Relaxed structures: amorphous Ni44Pt31P25

A learned potential made each cell by melting and quenching, and DFT then relaxed it at 0 K.

A cell of the glass, with its volume free (Ni43P24Pt30), relaxed in r2SCAN:
97
Lattice="10.7465 0 0 0 10.7465 0 0 0 10.7465" pbc="T T T"
Ni 8.212 6.792 0.115
Ni 10.53 5.6 0.203
Pt 5.249 7.255 0.216
P 7.798 0.462 0.431
Ni 6.282 9.686 0.352
Pt 4.22 4.203 0.531
Pt 6.334 2.448 0.634
Pt 1.815 7.245 0.64
Ni 10.065 0.665 0.656
Ni 8.744 9.176 0.782
Ni 3.868 1.545 1.14
Ni 3.943 9.514 1.267
P 1.684 2.431 1.358
Pt 9.073 3.799 1.478
Ni 1.723 4.672 1.491
P 7.044 8.014 1.585
Ni 1.897 0.252 1.84
P 3.651 7.432 1.996
P 0.168 9.623 1.951
Pt 6.967 5.735 2.154
Ni 8.087 1.561 2.271
Pt 9.998 7.442 2.3
P 5.614 3.755 2.456
P 10.56 5.226 2.489
Pt 10.709 1.852 2.841
Ni 3.214 3.29 2.825
Ni 4.356 5.557 2.849
Ni 2.032 8.691 2.814
P 3.96 0.216 2.901
Pt 6.046 9.778 2.918
Ni 5.639 1.699 3.151
Pt 8.973 10.012 3.222
Ni 7.722 7.828 3.669
Pt 7.604 3.652 3.79
Ni 1.262 6.395 3.801
Ni 0.893 3.949 3.933
Ni 0.69 10.366 4.019
Ni 9.068 5.736 4.128
P 8.192 1.152 4.358
P 2.801 4.914 4.368
Pt 3.701 7.454 4.422
Ni 4.84 3.817 4.645
Pt 3.489 1.579 4.699
Pt 6.23 6.006 4.844
Ni 10.121 8.183 4.858
P 5.924 8.322 4.862
Ni 4.395 9.9 4.941
P 1.042 1.8 5.017
P 1.657 8.681 5.003
Ni 7.061 10.27 5.353
Pt 9.63 2.579 5.476
Pt 6.727 2.152 5.877
Pt 9.711 10.565 5.939
Ni 1.88 0.068 6.035
Ni 2.137 3.43 6.029
Ni 10.628 4.759 6.098
P 9.414 6.573 6.126
P 5.027 0.694 6.329
Ni 8.011 4.664 6.265
Ni 7.497 7.856 6.333
Pt 1.099 6.906 6.41
Pt 3.668 5.51 6.452
P 5.826 4.491 6.628
Pt 3.078 8.751 6.904
Ni 4.41 2.738 6.959
Ni 5.613 9.49 7.196
Ni 0.753 1.942 7.407
Ni 9.578 8.531 7.444
P 7.844 9.905 7.392
Ni 8.454 1.299 7.633
Ni 3.586 0.444 7.93
Pt 9.518 3.609 8.131
Pt 0.668 10.145 8.123
P 2.667 2.666 8.239
Pt 5.931 6.113 8.294
Pt 8.682 6.254 8.33
Pt 1.289 4.618 8.409
Pt 6.595 3.23 8.454
Ni 3.107 6.703 8.679
P 4.808 8.069 8.676
Ni 3.956 4.418 8.76
Pt 0.606 7.285 8.978
Ni 7.09 8.463 8.962
Pt 6.405 0.511 9.089
P 10.374 1.272 9.182
Ni 8.944 10.323 9.34
Ni 4.45 2.181 9.53
Pt 2.883 9.185 9.624
P 9.394 8.168 9.699
Pt 1.929 1.186 10.002
Ni 8.543 2.186 10.054
P 8.733 4.6 10.069
P 4.366 0.099 10.227
P 2.471 5.31 10.278
Ni 6.634 4.831 10.447
Ni 0.223 3.072 10.515
Ni 0.404 9.352 10.58

A cell of the glass, with its volume free (Ni45P26Pt32), relaxed in r2SCAN:
103
Lattice="10.9915 0 0 0 10.9915 0 0 0 10.9915" pbc="T T T"
Pt 9.456 10.128 0.075
Pt 9.435 2.058 0.191
P 1.044 6.314 0.451
Ni 7.115 0.752 0.635
Pt 0.557 4.059 0.676
P 5.258 7.33 0.688
Pt 5.896 3.25 0.877
Ni 4.217 9.316 0.943
Ni 0.839 1.43 1.049
Pt 3.332 4.107 1.009
Ni 8.498 7.853 1.038
Pt 1.865 8.327 1.458
P 0.436 10.168 1.489
Ni 4.782 0.972 1.685
P 8.85 5.761 1.728
P 7.765 9.976 1.814
P 2.816 2.041 1.882
Pt 6.622 5.919 2.019
Ni 10.613 7.164 2.099
Ni 2.522 10.846 2.09
Ni 8.312 3.522 2.153
P 10.251 2.507 2.459
Ni 1.693 5.752 2.461
Ni 8.643 0.99 2.622
P 6.695 1.959 2.611
Ni 6.277 8.58 2.615
Pt 4.026 7.097 2.696
Ni 9.73 9.534 2.651
Ni 10.348 4.819 2.916
P 4.396 10.043 2.978
Ni 1.29 3.016 3.097
Ni 0.2 0.534 3.312
P 3.487 4.967 3.345
Pt 5.431 3.822 3.629
Ni 8.531 7.291 3.562
Ni 0.817 8.867 3.701
P 0.544 6.744 4.04
Pt 3.406 1.863 4.131
Ni 7.999 4.952 4.118
Ni 7.85 10.05 4.093
Pt 5.738 0.565 4.228
Ni 5.825 6.405 4.462
Ni 7.54 2.581 4.628
Ni 4.864 8.854 4.713
Pt 2.673 10.267 4.656
Pt 10.296 3.246 4.849
Ni 1.664 4.873 4.846
P 6.946 8.138 4.834
P 10.293 10.021 4.778
Ni 9.305 0.934 4.989
Pt 2.629 7.419 5.057
Ni 9.949 5.981 5.204
P 1.526 2.592 5.3
P 6.509 4.538 5.697
Pt 4.149 4.969 5.829
P 7.337 0.802 5.985
Pt 8.993 8.548 6.033
Pt 0.678 0.557 6.179
Ni 0.591 8.833 6.234
Ni 7.503 6.463 6.313
Ni 6.592 9.721 6.31
Ni 8.549 4.261 6.458
Pt 4.399 0.206 6.664
Pt 6.027 2.497 6.905
Pt 3.153 2.653 6.868
P 2.301 5.898 6.917
Pt 5.145 7.433 6.915
P 2.408 10.097 6.987
P 10.274 7.004 7.121
Pt 0.274 4.891 7.244
Ni 8.926 10.985 7.175
Pt 9.992 2.371 7.364
Ni 2.518 8.004 7.559
Ni 6.472 4.839 7.968
Ni 6.606 0.278 8.17
P 5.971 9.103 8.33
Ni 2.325 0.775 8.386
Ni 3.83 5.687 8.417
P 8.385 3.658 8.502
Ni 8.969 5.874 8.461
Pt 10.821 8.468 8.796
Ni 8.15 9.335 8.754
Pt 10.822 0.281 8.91
Ni 6.944 7.161 8.963
Pt 2.089 3.828 9.139
Pt 4.698 3.206 9.159
P 8.515 0.499 9.328
Ni 1.351 6.362 9.256
Ni 10.392 3.833 9.431
Ni 4.559 7.866 9.484
Pt 4.426 10.494 9.467
Ni 7.185 2.213 9.6
P 2.418 8.261 9.657
P 0.849 2.091 9.912
P 8.881 7.656 9.889
P 5.267 1.36 10.44
Pt 5.46 5.512 10.362
Pt 1.835 10.263 10.516
Pt 8.027 4.497 10.639
Ni 3.058 1.623 10.716
Ni 10.013 6.07 10.81
Pt 6.546 9.104 10.903
Ni 3.16 6.593 10.989

A cell of the glass, with its volume free (Ni43P24Pt30), relaxed in r2SCAN:
97
Lattice="10.7605 0 0 0 10.7605 0 0 0 10.7605" pbc="T T T"
Ni 10.614 6.294 0.336
P 6.51 2.665 0.439
Ni 0.457 3.422 0.51
Pt 4.778 10.298 0.518
P 2.67 3.278 0.788
Pt 7.565 9.979 0.845
Pt 5.546 6.14 1.072
Ni 4.52 2.262 1.202
Pt 8.729 3.074 1.29
P 2.657 10.309 1.422
Ni 9.584 8.404 1.494
Ni 1.675 5.232 1.592
Pt 1.611 8.178 1.605
Pt 8.355 5.931 1.713
Pt 10.414 0.971 2.131
Ni 2.155 1.609 2.066
P 3.464 6.254 2.107
P 10.317 4.647 2.197
Ni 6.639 1.563 2.386
Ni 6.905 7.961 2.394
Pt 4.239 8.523 2.492
P 6.136 9.974 2.69
Ni 4.254 0.368 2.887
Ni 0.083 6.613 3.031
Pt 3.461 3.969 3.067
Pt 6.467 4.178 3.094
P 10.327 9.626 3.103
Ni 1.689 10.235 3.439
Ni 8.234 10.438 3.38
P 4.939 2.314 3.735
Pt 0.652 3.134 3.673
Ni 4.874 6.264 3.75
Ni 8.895 7.958 3.832
Pt 8.67 2.514 3.909
P 7.09 6.3 3.901
Ni 2.512 7.231 3.887
Ni 9.022 5.095 4.071
Ni 5.978 0.319 4.637
Pt 2.836 1.611 4.598
Ni 10.274 0.43 4.823
Pt 6.258 8.414 4.889
Ni 0.326 8.677 4.9
Ni 3.69 9.521 4.928
Pt 1.276 5.425 5.172
P 10.141 6.698 5.187
P 8.011 0.874 5.27
Pt 6.154 2.84 5.597
P 3.68 6.42 5.584
Ni 8.513 9.572 5.745
Pt 3.728 4.14 5.865
Ni 5.834 5.705 5.885
Ni 8.038 6.707 5.855
P 0.391 3.336 5.956
P 5.221 9.928 6.421
Pt 1.803 10.563 6.377
Ni 9.661 4.903 6.51
Pt 2.103 7.785 6.492
Pt 9.297 2.24 6.69
P 10.388 10.019 6.704
Ni 2.047 2.438 6.904
Ni 4.696 7.862 6.946
Ni 6.841 0.599 7.081
Pt 4.193 1.125 7.133
P 7.473 4.954 7.097
Pt 9.971 7.817 7.25
Ni 1.325 4.671 7.625
Pt 7.108 8.659 7.643
Ni 3.581 5.913 7.983
P 3.347 3.747 8.117
Pt 7.212 3.032 8.171
Ni 9.004 10.667 8.269
Pt 0.399 1.351 8.446
Pt 6.143 6.215 8.597
Ni 0.678 9.54 8.635
P 2.584 0.11 8.662
Ni 4.73 9.78 8.667
Pt 8.922 5.838 8.865
Pt 1.29 6.98 8.96
P 4.197 7.718 9.116
Ni 9.482 3.291 9.31
P 7.081 10.279 9.33
P 0.168 4.886 9.439
Pt 5.591 1.377 9.462
Ni 3.04 2.113 9.481
Ni 8.81 8.363 9.691
Ni 2.255 4.574 9.896
Pt 4.807 4.089 9.952
Ni 2.681 9.194 10.083
Ni 8.068 1.374 10.159
Ni 6.047 8.292 10.237
Ni 7.308 4.491 10.397
P 7.555 6.782 10.529
P 0.225 8.427 10.492
P 10.179 1.648 10.567
Ni 9.905 10.312 10.607
Ni 1.465 0.621 10.669
Ni 3.192 6.692 10.717

A cell of the glass, with its volume free (Ni45P26Pt32), relaxed in r2SCAN:
103
Lattice="10.9828 0 0 0 10.9828 0 0 0 10.9828" pbc="T T T"
Pt 4.816 8.518 0.019
P 3.089 2.055 0.24
Pt 7.021 3.787 0.228
Ni 7.186 6.47 0.178
Pt 7.912 9.021 0.254
Pt 1.766 4.941 0.73
P 6.484 1.631 0.837
Ni 4.771 6.055 0.875
P 1.566 10.568 0.918
P 10.974 3.333 1.043
Pt 10.647 6.782 1.012
Ni 8.251 0.458 1.345
Ni 10.776 1.114 1.444
Pt 4.424 1.122 1.889
Pt 9.318 4.586 1.901
Pt 2.338 7.255 1.938
Ni 1.985 2.687 2.004
P 6.705 5.331 1.981
P 9.307 8.385 2.023
Ni 0.484 9.058 1.954
Ni 3.309 9.739 2.087
Pt 4.805 3.814 2.248
P 4.508 7.865 2.169
Pt 6.054 9.909 2.318
Pt 7.282 7.569 2.716
Pt 7.406 2.632 2.808
P 2.775 4.586 2.868
Pt 1.645 0.467 3.142
P 9.326 1.478 3.09
Ni 0.683 5.471 3.055
Ni 10.891 2.931 3.374
Ni 5.137 6.15 3.407
Pt 9.581 10.196 3.437
Pt 7.76 5.195 4.104
Ni 5.237 1.919 4.171
Ni 4.579 8.556 4.155
Pt 1.852 8.879 4.211
Ni 2.781 6.171 4.291
Pt 9.475 7.588 4.418
P 5.756 10.784 4.407
Ni 3.617 0.002 4.671
Ni 2.046 3.58 4.668
P 0.658 6.927 4.742
Ni 7.448 9.492 4.802
Ni 10.218 5.097 4.93
Ni 4.452 4.17 4.965
P 0.459 10.541 4.992
P 6.627 3.398 5.051
Ni 10.039 1.347 5.178
Ni 6.557 7.272 5.244
Pt 7.49 1.231 5.373
P 3.531 2.123 5.544
P 0.096 3.278 5.61
P 4.632 6.364 5.574
Ni 1.49 1.351 5.7
Ni 8.524 3.611 6.185
Ni 1.433 5.534 6.227
Pt 5.213 9.662 6.35
Pt 9.525 9.916 6.295
Pt 3.022 7.781 6.366
Ni 6.312 4.991 6.492
Ni 8.485 6.456 6.485
P 7.44 8.392 6.893
Ni 1.449 9.981 6.889
Pt 10.929 7.665 6.956
Ni 3.498 0.416 7.136
Pt 4.818 2.76 7.345
Ni 1.87 3.223 7.285
P 8.596 0.749 7.422
Pt 3.734 5.183 7.453
Ni 6.336 0.726 7.626
Pt 10.41 2.209 7.649
Pt 10.319 5.045 7.6
Ni 5.344 7.214 7.57
P 1.463 1.002 8.028
P 8.025 4.85 7.973
Ni 9.017 8.636 8.443
P 1.593 5.186 8.466
Ni 10.664 10.728 8.631
Pt 7.863 2.677 8.697
Ni 7.408 6.777 8.738
Pt 3.372 9.137 8.657
P 0.978 8.823 8.785
Pt 6.373 9.292 8.795
P 4.746 0.119 8.968
Ni 6.017 4.638 8.964
Ni 3.202 1.846 9.074
Ni 8.101 0.128 9.478
Ni 0.302 6.795 9.453
Ni 5.662 2.026 9.724
P 5.38 6.608 9.727
Pt 0.401 3.644 9.757
Pt 2.998 6.507 9.788
Ni 9.05 5.018 9.984
P 9.107 7.203 10.153
Ni 1.183 1.152 10.342
Pt 4.053 3.948 10.482
Ni 10.463 9.056 10.481
P 9.886 0.219 10.647
Ni 9.335 2.345 10.796
Ni 1.926 8.671 10.824
Ni 3.44 10.832 10.763
Ni 5.93 10.817 10.875

A cell of the glass, with its volume free (Ni43P24Pt30), relaxed in r2SCAN:
97
Lattice="10.7632 0 0 0 10.7632 0 0 0 10.7632" pbc="T T T"
Pt 8.216 0.586 0.316
P 2.014 5.293 0.323
Pt 9.61 5.925 0.337
P 4.789 10.406 0.255
Ni 0.293 3.911 0.538
Pt 1.725 7.595 0.486
Ni 2.463 10.191 0.535
Ni 3.852 1.565 0.64
P 7.157 2.626 0.725
Pt 6.094 6.559 0.722
Ni 6.371 9.24 1.175
Pt 10.719 0.177 1.337
Ni 7.687 4.658 1.369
Pt 5.22 3.632 1.632
Pt 3.661 5.908 1.842
P 0.65 2.27 1.937
Ni 2.462 3.456 1.91
Pt 10.201 8.228 1.852
Pt 9.186 2.696 2.153
Pt 0.844 5.712 2.366
Ni 3.266 8.462 2.365
Ni 6.795 1.516 2.539
P 1.382 9.549 2.506
Ni 2.207 0.936 2.638
Ni 7.794 7.483 2.575
Pt 4.713 10.629 2.621
P 4.088 2.128 2.884
P 6.561 5.742 2.937
Pt 8.501 10.327 2.851
Ni 9.258 5.238 3.176
P 6.534 9.285 3.323
Ni 0.47 3.512 3.728
Ni 5.406 7.454 3.709
Pt 7.133 3.72 3.874
P 9.755 7.203 3.948
Ni 1.171 7.893 3.928
Ni 4.703 4.996 4.008
P 3.243 6.845 3.953
Pt 2.891 3.026 4.634
P 9.305 3.527 4.714
Pt 5.334 1.51 4.79
Ni 8.089 8.447 4.787
Pt 1.031 10.351 4.771
Pt 3.458 9.048 4.94
Pt 1.664 5.582 4.99
P 9.447 10.295 4.975
Pt 8.075 1.446 5.144
Ni 5.982 9.561 5.43
Pt 6.842 6.063 5.491
Pt 9.584 5.699 5.8
Ni 10.327 8.328 5.823
P 1.679 1.483 5.954
Ni 4.259 6.529 5.959
P 4.367 4.242 6.076
Ni 6.329 3.388 6.227
Pt 0.633 3.497 6.359
P 4.39 10.693 6.403
Ni 1.88 7.634 6.611
Pt 10.211 0.942 6.76
P 6.663 7.922 6.793
Ni 8.814 3.267 6.866
Ni 3.672 1.895 6.99
Pt 8.117 9.841 6.986
Ni 2.339 10.353 7.068
Ni 6.132 0.948 7.202
Ni 2.762 4.955 7.286
Ni 4.609 8.72 7.432
P 0.038 7.174 7.673
Ni 7.422 5.162 7.854
P 3.555 6.895 8.044
Ni 8.572 7.355 8.018
Ni 10.709 9.502 8.016
Ni 1.518 1.745 8.201
P 7.053 3.071 8.23
Ni 4.868 3.695 8.198
Ni 8.239 1.299 8.439
Pt 10.116 4.945 8.408
Ni 6.027 7.099 8.714
Ni 2.243 8.598 8.874
Ni 1.596 6.269 8.954
Ni 3.736 0.135 9.067
Pt 6.322 9.724 9.226
P 8.842 9.956 9.22
P 3.507 2.359 9.278
P 1.526 10.547 9.29
P 0.024 2.925 9.355
Ni 1.999 3.897 9.389
Ni 10.374 0.755 9.492
Pt 5.829 1.668 9.745
Ni 10.562 7.877 9.702
Pt 4.084 5.518 9.821
P 7.739 6.121 9.817
Ni 6.477 4.291 10.012
Ni 8.777 3.27 10.079
Pt 4.247 8.288 10.484
Ni 1.551 1.773 10.676
Pt 8.281 8.326 10.679

A cell of the glass, with its volume free (Ni45P26Pt32), relaxed in r2SCAN:
103
Lattice="11.0039 0 0 0 11.0039 0 0 0 11.0039" pbc="T T T"
P 3.167 9.893 0.01
Pt 0.588 4.337 0.187
Ni 8.424 1.658 0.346
P 9.414 3.611 0.421
Ni 2.722 7.717 0.401
Pt 4.556 0.818 0.509
Pt 0.1 0.641 0.609
Ni 8.033 5.342 0.594
Ni 5.037 9.049 0.602
Pt 2.224 2.357 0.728
P 0.921 6.472 0.896
Pt 7.379 7.865 0.988
Ni 8.929 10.115 0.99
Ni 5.464 5.585 1.197
Pt 6.473 3.09 1.334
P 10.983 9.409 1.253
Ni 9.948 7.407 1.655
P 4.315 7.352 1.804
Pt 2.067 9.874 2.018
Ni 3.898 3.715 2.096
Pt 6.88 0.541 2.281
Ni 2.556 6.044 2.273
Ni 10.988 5.412 2.541
P 3.394 1.417 2.55
Pt 8.888 3.743 2.614
Pt 9.517 1.094 2.724
P 7.69 9.425 2.697
Ni 4.566 10.484 2.769
Ni 1.279 1.144 3.016
Ni 5.799 8.356 3.035
P 5.72 4.299 3.128
Pt 7.297 6 3.107
Pt 1.674 3.747 3.389
Pt 10.035 9.479 3.352
Ni 5.184 2.13 3.559
Ni 4.597 6.195 3.683
Ni 3.296 8.345 3.673
P 9.502 6.546 3.78
P 10.755 2.619 3.906
Pt 0.759 7.34 4.194
P 7.034 1.457 4.473
P 2.404 5.649 4.475
Ni 3.442 0.606 4.592
Ni 4.033 4.041 4.633
Ni 10.169 4.61 4.733
Pt 7.823 8.187 4.685
Pt 1.509 9.973 4.715
Ni 10.62 0.677 4.979
Ni 8.823 2.513 5.097
Ni 6.546 3.661 5.115
Pt 5.317 9.82 5.166
Pt 8.274 10.779 5.328
P 4.513 7.762 5.435
Pt 6.182 6.235 5.855
Ni 9.258 6.499 6.049
Ni 0.361 2.848 6.12
P 8.343 4.511 6.058
Pt 10.293 8.955 6.121
Pt 5.449 1.356 6.167
Ni 2.446 8.115 6.211
P 1.32 0.754 6.267
Pt 2.972 2.427 6.332
Pt 0.884 5.67 6.436
Ni 3.575 5.847 6.372
P 4.777 3.921 6.654
Pt 3.059 10.638 7.169
Ni 10.414 0.734 7.426
Pt 7.405 8.124 7.439
P 0.71 7.764 7.531
Pt 9.257 3.09 7.641
Pt 7.695 0.867 7.726
Ni 4.582 7.759 7.738
Ni 6.476 3.184 7.753
P 8.888 9.869 7.773
Pt 5.589 10.164 7.851
Pt 7.695 5.51 8.105
P 0.311 4.153 8.168
Ni 2.591 4.356 8.173
Ni 1.358 2.209 8.36
Ni 5.05 5.23 8.358
Ni 9.782 7.266 8.425
Ni 4.663 1.348 8.741
Ni 10.857 9.52 8.663
P 3.253 6.42 8.857
Pt 2.304 8.689 8.994
Ni 1.065 6.169 9.091
P 0.418 0.482 9.368
P 6.105 8.628 9.439
P 6.684 1.728 9.636
P 3.132 2.72 9.621
Ni 9.764 5.061 9.604
Ni 9.271 0.12 9.677
Ni 2.547 0.425 9.663
Ni 10.373 2.435 9.827
Ni 8.343 8.807 9.755
Ni 7.784 3.56 9.883
Ni 5.222 3.317 10.111
P 6.344 5.225 10.152
Ni 4.95 6.965 10.21
P 9.145 6.971 10.572
Ni 0.125 7.976 10.568
Pt 6.796 10.65 10.561
Pt 3.255 4.925 10.81
